Relaxed structures: F-43m LiAlSi(110) on I-42d CuInS2(101)

4 cells of LiAlSi(110) on 3 of CuInS2(101), with [1-1-1] along [1-3-1]; the film is strained by +4.8% and −1.3% in the plane and −0.7% along its normal. The learned potential PET-MAD placed the film on the substrate, for up to three pairs of terminations. DFT then relaxed up to 6 Å on each side of the interface, with the rest of the substrate held and the rest of the film rigid, and the same atoms of each slab alone.

The interface (44 Al, 30 Cu, 30 In, 44 Li, 60 S and 44 Si atoms), relaxed in r2SCAN+rVV10:
252
Lattice="8.2456 6.1944 0 -8.2456 6.1944 0 0 0 60.48" pbc="T T F"
S 1.465 2.058 6.995
S -1.284 8.253 6.995
S 4.213 8.253 6.995
Cu -0.006 0.662 7.632
Cu -2.754 6.857 7.632
Cu 2.743 6.857 7.632
Cu 0.31 3.42 8.283
Cu -2.439 9.614 8.283
Cu 3.059 9.614 8.283
S -4.255 5.568 8.462
S 1.242 5.568 8.462
S 6.739 5.568 8.462
In -5.601 7.635 9.043
In -0.104 7.635 9.043
In 5.393 7.635 9.043
S -1.273 3.237 9.826
S 4.224 3.237 9.826
S 1.476 9.432 9.826
In -2.747 5.154 10.411
In 2.75 5.154 10.411
In 0.001 11.348 10.411
S -6.851 7.053 11.15
S -1.354 7.053 11.15
S 4.143 7.053 11.15
Cu 0.013 2.629 11.633
Cu -2.736 8.823 11.633
Cu 2.762 8.823 11.633
S -4.282 4.486 12.245
S 1.215 4.486 12.245
S -1.534 10.68 12.245
Cu -5.497 6.339 12.861
Cu 0 6.339 12.861
Cu 5.497 6.339 12.861
S -1.374 1.927 13.333
S -4.123 8.122 13.333
S 1.374 8.122 13.333
In -2.748 3.852 14.092
In 2.748 3.852 14.092
In 0 10.046 14.092
S -6.712 5.705 14.708
S -1.215 5.705 14.708
S 4.282 5.705 14.708
In 0 1.364 15.324
In -2.748 7.559 15.324
In 2.748 7.559 15.324
S -4.123 3.289 16.082
S 1.374 3.289 16.082
S -1.374 9.483 16.082
Cu -5.497 5.071 16.555
Cu 0 5.071 16.555
Cu 5.497 5.071 16.555
S -4.282 6.925 17.171
S 1.215 6.925 17.171
S 6.712 6.925 17.171
Cu -2.748 2.584 17.787
Cu 2.748 2.584 17.787
Cu 0 8.778 17.787
S -1.374 4.367 18.259
S 4.123 4.367 18.259
S 1.374 10.561 18.259
In 0 0.097 19.018
In -2.748 6.291 19.018
In 2.749 6.291 19.018
S 1.534 1.95 19.634
S -1.215 8.144 19.634
S 4.282 8.144 19.634
In 0 3.803 20.25
In -2.748 9.998 20.25
In 2.748 9.998 20.25
S -4.123 5.728 21.009
S 1.374 5.728 21.009
S 6.871 5.728 21.009
Cu -5.497 7.51 21.482
Cu 0 7.51 21.482
Cu 5.497 7.51 21.482
S -1.534 3.17 22.097
S 3.963 3.17 22.097
S 1.215 9.364 22.097
Cu -2.748 5.023 22.713
Cu 2.748 5.023 22.713
Cu 0 11.217 22.713
S -6.871 6.806 23.186
S -1.374 6.806 23.186
S 4.123 6.806 23.186
In 0 2.536 23.945
In -2.748 8.73 23.945
In 2.748 8.73 23.945
S -3.963 4.389 24.56
S 1.534 4.389 24.56
S -1.215 10.584 24.56
In -5.497 6.243 25.176
In 0 6.243 25.176
In 5.497 6.243 25.176
S -1.385 1.983 25.919
S -4.123 8.152 25.918
S 1.376 8.183 25.928
Cu 2.82 3.793 26.37
Cu -0.033 9.931 26.434
Cu -2.829 3.704 26.469
S -6.99 5.545 27.042
S -1.562 5.569 26.983
S 3.954 5.669 27.026
Cu 0.073 1.251 27.523
Cu -2.809 7.386 27.647
Cu 2.828 7.585 27.626
S -1.526 9.255 28.042
S 1.488 2.988 28.062
S -4.022 3.052 28.325
In 0.155 4.976 28.651
In 5.575 5.103 28.827
In -5.58 4.853 28.999
S 1.351 7.011 29.294
S 7.072 6.968 29.365
S -3.959 6.694 29.506
In 2.649 2.281 30.157
In -0.546 8.405 30.174
In -2.612 2.539 30.418
S 3.953 4.664 30.716
S 0.796 10.667 30.661
S -0.934 4.564 30.854
Li 1.949 6.03 31.322
Li -0.038 0.376 31.55
Li -2.773 6.099 31.606
Li 4.48 6.507 32.443
Si -1.653 8.367 32.54
Si 2.236 2.151 32.657
Al 4.435 3.447 32.679
Al 0.158 3.54 32.734
Si 2.443 8.153 32.683
Al 0.532 9.661 32.78
Si -1.766 2.01 32.931
Al -3.847 3.232 33.125
Si -3.802 5.279 34.477
Al -5.907 6.673 34.541
Al -1.666 6.728 34.511
Si 0.338 5.212 34.594
Li -1.676 9.828 34.625
Si 0.36 11.332 34.634
Li 2.354 3.695 34.661
Si 4.445 5.073 34.664
Al 6.499 6.499 34.713
Al 2.421 6.666 34.657
Li -1.732 3.811 34.777
Li 2.367 9.805 34.762
Li -3.784 6.67 36.637
Li 0.361 0.477 36.685
Si -1.722 2.016 36.658
Si 2.39 2.022 36.65
Al 4.457 3.534 36.688
Al -3.793 3.559 36.663
Al 0.341 3.582 36.658
Li 0.32 6.674 36.679
Li 4.448 6.663 36.699
Si -1.727 8.216 36.653
Si 2.398 8.201 36.722
Al 0.334 9.753 36.691
Li -1.726 3.566 38.744
Li 2.396 3.566 38.744
Si -3.788 5.115 38.744
Si 0.335 5.115 38.744
Si 4.458 5.115 38.744
Al -5.849 6.663 38.744
Al -1.727 6.663 38.744
Al 2.396 6.663 38.744
Al 6.519 6.663 38.744
Li -1.727 9.76 38.744
Li 2.396 9.76 38.744
Si 0.335 11.309 38.744
Li 0.335 0.469 40.818
Si -1.727 2.018 40.818
Si 2.396 2.018 40.818
Al -3.788 3.566 40.818
Al 0.335 3.566 40.818
Al 4.458 3.566 40.818
Li -3.788 6.663 40.818
Li 0.335 6.663 40.818
Li 4.458 6.663 40.818
Si -1.726 8.212 40.818
Si 2.396 8.212 40.818
Al 0.335 9.76 40.818
Li -1.726 3.566 42.892
Li 2.396 3.566 42.892
Si -3.788 5.115 42.892
Si 0.335 5.115 42.892
Si 4.458 5.115 42.892
Al -5.849 6.663 42.892
Al -1.727 6.663 42.892
Al 2.396 6.663 42.892
Al 6.519 6.663 42.892
Li -1.727 9.76 42.892
Li 2.396 9.76 42.892
Si 0.335 11.309 42.892
Li 0.335 0.469 44.967
Si -1.727 2.018 44.967
Si 2.396 2.018 44.967
Al -3.788 3.566 44.967
Al 0.335 3.566 44.967
Al 4.458 3.566 44.967
Li -3.788 6.663 44.967
Li 0.335 6.663 44.967
Li 4.458 6.663 44.967
Si -1.726 8.212 44.967
Si 2.396 8.212 44.967
Al 0.335 9.76 44.967
Li -1.726 3.566 47.041
Li 2.396 3.566 47.041
Si -3.788 5.115 47.041
Si 0.335 5.115 47.041
Si 4.458 5.115 47.041
Al -5.849 6.663 47.041
Al -1.727 6.663 47.041
Al 2.396 6.663 47.041
Al 6.519 6.663 47.041
Li -1.727 9.76 47.041
Li 2.396 9.76 47.041
Si 0.335 11.309 47.041
Li 0.336 0.458 49.099
Si -1.724 2.005 49.084
Si 2.398 2.005 49.084
Al -3.786 3.553 49.109
Al 0.337 3.553 49.109
Al 4.46 3.553 49.109
Li -3.787 6.653 49.099
Li 0.336 6.653 49.099
Li 4.459 6.653 49.099
Si -1.724 8.199 49.084
Si 2.398 8.199 49.084
Al 0.337 9.747 49.109
Li -1.725 3.623 51.092
Li 2.397 3.623 51.092
Li -1.725 9.817 51.092
Li 2.397 9.817 51.092
Si -3.785 5.173 51.197
Si 0.338 5.173 51.197
Si 4.461 5.173 51.197
Al -5.846 6.719 51.212
Al -1.723 6.719 51.212
Al 2.4 6.719 51.212
Al 6.522 6.719 51.212
Si 0.338 11.368 51.197
Al -3.786 3.193 52.764
Al 0.337 3.193 52.764
Al -3.786 9.388 52.764
Al 0.337 9.388 52.764
Si -1.724 2.016 53.259
Si 2.398 2.016 53.259
Si -1.724 8.21 53.259
Si 2.399 8.21 53.259
Li 0.338 0.39 53.519
Li -3.785 6.585 53.519
Li 0.338 6.585 53.519
Li 4.46 6.585 53.519

The strained slab of F-43m LiAlSi(110) alone (44 Al, 44 Li and 44 Si atoms), relaxed in r2SCAN+rVV10:
132
Lattice="8.2456 6.1944 0 -8.2456 6.1944 0 0 0 34.56" pbc="T T F"
Li 0.343 0.402 6.624
Li -3.78 6.596 6.624
Li 0.343 6.596 6.624
Li 4.466 6.596 6.624
Si -1.718 2.01 6.907
Si 2.405 2.01 6.907
Si -1.718 8.204 6.907
Si 2.405 8.204 6.907
Al -3.78 3.206 7.382
Al 0.343 3.206 7.382
Al -3.78 9.4 7.382
Al 0.343 9.401 7.382
Si -3.78 5.167 8.949
Si 0.343 5.167 8.949
Si 4.466 5.167 8.949
Si 0.343 11.361 8.949
Al -5.841 6.701 8.956
Al -1.719 6.701 8.956
Al 2.404 6.701 8.956
Al 6.527 6.701 8.956
Li -1.719 3.628 9.087
Li 2.404 3.628 9.087
Li -1.718 9.822 9.087
Li 2.404 9.822 9.087
Li 0.343 0.452 11.058
Si -1.719 1.998 11.076
Si 2.404 1.998 11.076
Al -3.78 3.539 11.068
Al 0.343 3.539 11.068
Al 4.465 3.539 11.068
Li -3.78 6.646 11.058
Li 0.343 6.646 11.058
Li 4.465 6.646 11.058
Si -1.719 8.192 11.076
Si 2.404 8.192 11.076
Al 0.343 9.734 11.068
Li -1.719 3.558 13.132
Li 2.404 3.558 13.132
Si -3.781 5.107 13.132
Si 0.342 5.107 13.132
Si 4.465 5.107 13.132
Al -5.842 6.656 13.132
Al -1.719 6.656 13.132
Al 2.403 6.656 13.132
Al 6.526 6.656 13.132
Li -1.719 9.753 13.132
Li 2.403 9.753 13.132
Si 0.342 11.301 13.132
Li 0.342 0.461 15.207
Si -1.719 2.01 15.207
Si 2.403 2.01 15.207
Al -3.781 3.558 15.207
Al 0.342 3.558 15.207
Al 4.465 3.558 15.207
Li -3.781 6.656 15.207
Li 0.342 6.656 15.207
Li 4.465 6.656 15.207
Si -1.719 8.204 15.207
Si 2.404 8.204 15.207
Al 0.342 9.753 15.207
Li -1.719 3.558 17.281
Li 2.404 3.558 17.281
Si -3.781 5.107 17.281
Si 0.342 5.107 17.281
Si 4.465 5.107 17.281
Al -5.842 6.656 17.281
Al -1.719 6.656 17.281
Al 2.403 6.656 17.281
Al 6.526 6.656 17.281
Li -1.719 9.753 17.281
Li 2.403 9.753 17.281
Si 0.342 11.301 17.281
Li 0.342 0.461 19.355
Si -1.719 2.01 19.355
Si 2.403 2.01 19.355
Al -3.781 3.558 19.355
Al 0.342 3.558 19.355
Al 4.465 3.558 19.355
Li -3.781 6.656 19.355
Li 0.342 6.656 19.355
Li 4.465 6.656 19.355
Si -1.719 8.204 19.355
Si 2.404 8.204 19.355
Al 0.342 9.753 19.355
Li -1.719 3.558 21.43
Li 2.404 3.558 21.43
Si -3.781 5.107 21.43
Si 0.342 5.107 21.43
Si 4.465 5.107 21.43
Al -5.842 6.656 21.43
Al -1.719 6.656 21.43
Al 2.403 6.656 21.43
Al 6.526 6.656 21.43
Li -1.719 9.753 21.43
Li 2.403 9.753 21.43
Si 0.342 11.301 21.43
Li 0.343 0.451 23.487
Si -1.717 1.997 23.473
Si 2.405 1.997 23.473
Al -3.779 3.545 23.498
Al 0.344 3.545 23.498
Al 4.467 3.545 23.498
Li -3.78 6.645 23.487
Li 0.343 6.645 23.487
Li 4.466 6.645 23.487
Si -1.717 8.192 23.473
Si 2.405 8.192 23.473
Al 0.344 9.739 23.498
Li -1.718 3.615 25.48
Li 2.405 3.615 25.48
Li -1.718 9.809 25.48
Li 2.405 9.809 25.48
Si -3.778 5.166 25.585
Si 0.345 5.166 25.585
Si 4.468 5.166 25.585
Al -5.839 6.712 25.601
Al -1.716 6.712 25.601
Al 2.407 6.712 25.601
Al 6.53 6.712 25.601
Si 0.345 11.36 25.585
Al -3.779 3.186 27.153
Al 0.344 3.186 27.153
Al -3.779 9.38 27.153
Al 0.344 9.38 27.153
Si -1.717 2.008 27.648
Si 2.406 2.008 27.648
Si -1.717 8.202 27.648
Si 2.406 8.202 27.648
Li 0.345 0.383 27.908
Li -3.778 6.577 27.908
Li 0.345 6.577 27.908
Li 4.468 6.577 27.908

The interface (44 Al, 30 Cu, 30 In, 44 Li, 60 S and 44 Si atoms), relaxed in r2SCAN+rVV10:
252
Lattice="8.2456 6.1944 0 -8.2456 6.1944 0 0 0 60.48" pbc="T T F"
S -4.144 5.666 7.144
S 1.353 5.666 7.144
S 6.85 5.666 7.144
S -1.138 3.288 8.345
S 4.359 3.288 8.345
S 1.611 9.483 8.345
In -5.107 7.411 8.429
In 0.39 7.411 8.429
In 5.887 7.411 8.429
In -2.731 5.019 9.009
In 2.766 5.019 9.009
In 0.017 11.214 9.009
S -6.98 7.021 9.926
S -1.483 7.021 9.926
S 4.014 7.021 9.926
Cu -0.102 2.672 10.284
Cu -2.851 8.867 10.284
Cu 2.646 8.867 10.284
S -4.26 4.461 10.928
S 1.237 4.461 10.928
S -1.512 10.655 10.928
Cu -5.479 6.309 11.531
Cu 0.018 6.309 11.531
Cu 5.515 6.309 11.531
S -1.388 1.922 12.04
S -4.137 8.117 12.04
S 1.36 8.117 12.04
In -2.748 3.852 12.788
In 2.748 3.852 12.788
In 0 10.046 12.788
S -6.712 5.705 13.404
S -1.215 5.705 13.404
S 4.282 5.705 13.404
In 0 1.364 14.02
In -2.748 7.559 14.02
In 2.748 7.559 14.02
S -4.123 3.289 14.779
S 1.374 3.289 14.779
S -1.374 9.483 14.779
Cu -5.497 5.071 15.251
Cu 0 5.071 15.251
Cu 5.497 5.071 15.251
S -4.282 6.925 15.867
S 1.215 6.925 15.867
S 6.712 6.925 15.867
Cu -2.748 2.584 16.483
Cu 2.748 2.584 16.483
Cu 0 8.778 16.483
S -1.374 4.367 16.956
S 4.123 4.367 16.956
S 1.374 10.561 16.956
In 0 0.097 17.715
In -2.748 6.291 17.715
In 2.749 6.291 17.715
S 1.534 1.95 18.33
S -1.215 8.144 18.33
S 4.282 8.144 18.33
In 0 3.803 18.946
In -2.748 9.998 18.946
In 2.748 9.998 18.946
S -4.123 5.728 19.705
S 1.374 5.728 19.705
S 6.871 5.728 19.705
Cu -5.497 7.51 20.178
Cu 0 7.51 20.178
Cu 5.497 7.51 20.178
S -1.534 3.17 20.793
S 3.963 3.17 20.793
S 1.215 9.364 20.793
Cu -2.748 5.023 21.409
Cu 2.748 5.023 21.409
Cu 0 11.217 21.409
S -6.871 6.806 21.882
S -1.374 6.806 21.882
S 4.123 6.806 21.882
In 0 2.536 22.641
In -2.748 8.73 22.641
In 2.748 8.73 22.641
S -3.963 4.389 23.257
S 1.534 4.389 23.257
S -1.215 10.584 23.257
In -5.497 6.243 23.872
In 0 6.243 23.872
In 5.497 6.243 23.872
S -1.374 1.972 24.631
S -4.123 8.167 24.631
S 1.374 8.167 24.631
Cu -2.748 3.755 25.104
Cu 2.748 3.755 25.104
Cu 0 9.95 25.104
S -7.031 5.609 25.72
S -1.534 5.609 25.72
S 3.963 5.609 25.72
Cu -2.673 7.517 26.305
Cu 2.729 7.447 26.357
Cu -0.099 1.197 26.451
S 1.33 2.991 26.75
S 4.206 9.146 26.841
S -1.353 9.306 26.824
In -5.373 4.94 27.416
In 5.575 5.072 27.55
In -0.039 4.9 27.558
S 1.387 6.839 28.125
S -3.837 6.769 28.167
S 7.07 6.858 28.464
In 2.876 2.46 28.618
In 0.067 8.798 28.833
In -2.925 2.355 29.035
S 3.818 4.651 29.256
S 1.411 10.848 29.356
S -1.395 4.3 29.595
Cu -3.124 5.758 30.128
Cu 2.167 6.181 30.239
Cu 0.095 0.126 30.461
S 3.398 8.195 30.552
S -1.626 8.563 30.596
S 1.645 2.123 30.729
Cu 0.678 4.18 30.711
Cu 5.322 4.194 30.822
Cu -5.479 5.661 30.961
Li 2.94 4.097 32.071
Li -1.44 4.267 32.129
Li 2.964 9.853 32.198
Si 0.872 5.845 32.283
Li -0.963 10.204 32.308
Si -3.476 5.854 32.408
Al -1.268 7.193 32.45
Si 5.113 5.593 32.597
Si -7.276 5.694 32.634
Al 3.116 7.029 32.571
Al 7.119 6.962 32.697
Al -5.446 7.359 32.703
Si -1.198 2.707 34.328
Al -3.323 4.189 34.405
Al 0.876 4.254 34.371
Li 0.886 7.253 34.433
Si 2.921 2.766 34.54
Li -3.299 7.335 34.493
Si -1.191 8.754 34.512
Si 2.957 8.756 34.501
Al 0.873 10.244 34.53
Li 0.863 1.193 34.615
Al 5.056 4.137 34.576
Li 5.039 7.239 34.554
Al -1.194 1.052 36.541
Li -5.296 4.144 36.548
Li -1.191 4.142 36.496
Si -7.371 5.69 36.545
Si -3.256 5.705 36.522
Si 0.858 5.708 36.533
Al -5.317 7.256 36.549
Li 2.917 4.22 36.592
Si 5.01 5.703 36.601
Al -1.183 7.232 36.551
Al 2.935 7.229 36.56
Li -1.18 10.334 36.564
Li 0.872 1.059 38.618
Si -1.19 2.608 38.618
Si 2.933 2.608 38.618
Al -3.251 4.156 38.618
Al 0.872 4.156 38.618
Al 4.995 4.156 38.618
Li -3.251 7.254 38.618
Li 0.872 7.254 38.618
Li 4.995 7.254 38.618
Si -1.189 8.802 38.618
Si 2.933 8.802 38.618
Al 0.872 10.351 38.618
Al -1.19 1.059 40.692
Li -5.312 4.156 40.692
Li -1.19 4.156 40.692
Li 2.933 4.156 40.692
Si -7.374 5.705 40.692
Si -3.251 5.705 40.692
Si 0.872 5.705 40.692
Si 4.995 5.705 40.692
Al -5.312 7.254 40.692
Al -1.19 7.254 40.692
Al 2.933 7.254 40.692
Li -1.19 10.351 40.692
Li 0.872 1.059 42.767
Si -1.19 2.608 42.767
Si 2.933 2.608 42.767
Al -3.251 4.156 42.767
Al 0.872 4.156 42.767
Al 4.995 4.156 42.767
Li -3.251 7.254 42.767
Li 0.872 7.254 42.767
Li 4.995 7.254 42.767
Si -1.189 8.802 42.767
Si 2.933 8.802 42.767
Al 0.872 10.351 42.767
Al -1.19 1.059 44.841
Li -5.312 4.156 44.841
Li -1.19 4.156 44.841
Li 2.933 4.156 44.841
Si -7.374 5.705 44.841
Si -3.251 5.705 44.841
Si 0.872 5.705 44.841
Si 4.995 5.705 44.841
Al -5.312 7.254 44.841
Al -1.19 7.254 44.841
Al 2.933 7.254 44.841
Li -1.19 10.351 44.841
Li 0.872 1.059 46.915
Si -1.19 2.608 46.915
Si 2.933 2.608 46.915
Al -3.251 4.156 46.915
Al 0.872 4.156 46.915
Al 4.995 4.156 46.915
Li -3.251 7.254 46.915
Li 0.872 7.254 46.915
Li 4.995 7.254 46.915
Si -1.189 8.802 46.915
Si 2.933 8.802 46.915
Al 0.872 10.351 46.915
Al -1.188 1.046 48.984
Li -5.311 4.146 48.973
Li -1.188 4.146 48.973
Li 2.934 4.146 48.973
Si -7.372 5.692 48.958
Si -3.249 5.692 48.958
Si 0.874 5.692 48.958
Si 4.997 5.692 48.958
Al -5.31 7.24 48.984
Al -1.188 7.24 48.984
Al 2.935 7.24 48.984
Li -1.188 10.34 48.973
Li 0.873 1.116 50.966
Li -3.25 7.31 50.966
Li 0.873 7.31 50.966
Li 4.996 7.31 50.966
Si -1.187 2.667 51.071
Si 2.936 2.667 51.071
Al -3.248 4.213 51.086
Al 0.875 4.213 51.086
Al 4.998 4.213 51.086
Si -1.187 8.861 51.071
Si 2.936 8.861 51.071
Al 0.875 10.407 51.086
Al -5.31 6.881 52.639
Al -1.187 6.881 52.639
Al 2.935 6.881 52.639
Al 7.058 6.881 52.639
Si -7.372 5.703 53.133
Si -3.249 5.703 53.133
Si 0.874 5.703 53.133
Si 4.997 5.703 53.133
Li -5.31 4.078 53.393
Li -1.187 4.078 53.393
Li 2.936 4.078 53.393
Li -1.187 10.272 53.393
